Relaxed structures from a DFT study of a free-standing (001) film of 6 cation layers cut from monoclinic (P21/c) Hf0.5Zr0.5O2; Hf and Zr in alternate planes, at +1.5% biaxial strain, bare

They can include metastable forms, forms that only their symmetry keeps from distorting, and reference structures, such as a clean host or a free molecule. Many lattices were held, and may come from another functional. Learned potentials proposed many of the starting structures, and made any amorphous part.

A bulk crystal (Hf0.5Zr0.5O2), relaxed in r2SCAN+rVV10 with the lattice of the film's plane held:
{"group": "Pc", "cell": {"a": 5.185, "b": 5.286, "c": 5.207, "beta": 99.77}, "sites": [["Hf", "2a", 0.2768, 0.2082, 0.7073], ["O", "2a", 0.0752, 0.0942, 0.3334], ["O", "2a", 0.4482, 0.4924, 0.981], ["O", "2a", 0.547, 0.0091, 0.0174], ["O", "2a", 0.9272, 0.4022, 0.6702], ["Zr", "2a", 0.7255, 0.2915, 0.2906]]}

A film (6 Hf, 24 O and 6 Zr atoms), relaxed in r2SCAN+rVV10:
36
Lattice="5.1853 0 0 0 5.2858 0 0 0 29" pbc="T T F"
O 4.087 1.547 6.978
O 1.264 4.298 7.341
Hf 2.847 0.299 7.899
Zr 0.067 2.875 8.082
O 1.579 1.629 8.591
O 3.641 3.985 8.986
O 3.924 1.237 9.539
O 0.767 3.564 10.059
Hf 2.449 2.408 10.429
Zr 4.752 5.044 10.783
O 1.233 0.944 11.157
O 3.14 3.953 11.712
O 3.553 1.384 12.076
O 0.3 4.391 12.699
Hf 2.016 0.245 13.009
Zr 4.282 2.879 13.406
O 0.806 1.735 13.728
O 2.688 4 14.343
O 3.122 1.286 14.657
O 5.033 3.534 15.304
Hf 1.562 2.409 15.602
Zr 3.828 5.05 16.001
O 0.362 0.912 16.323
O 2.253 3.916 16.929
O 2.671 1.349 17.283
O 4.6 4.381 17.879
Hf 1.099 0.248 18.221
Zr 3.385 2.886 18.582
O 5.089 1.731 18.941
O 1.877 4.045 19.47
O 2.185 1.289 20.005
O 4.254 3.65 20.44
Hf 0.596 2.411 20.878
Zr 2.993 4.984 21.151
O 4.616 0.998 21.659
O 1.754 3.686 22.022
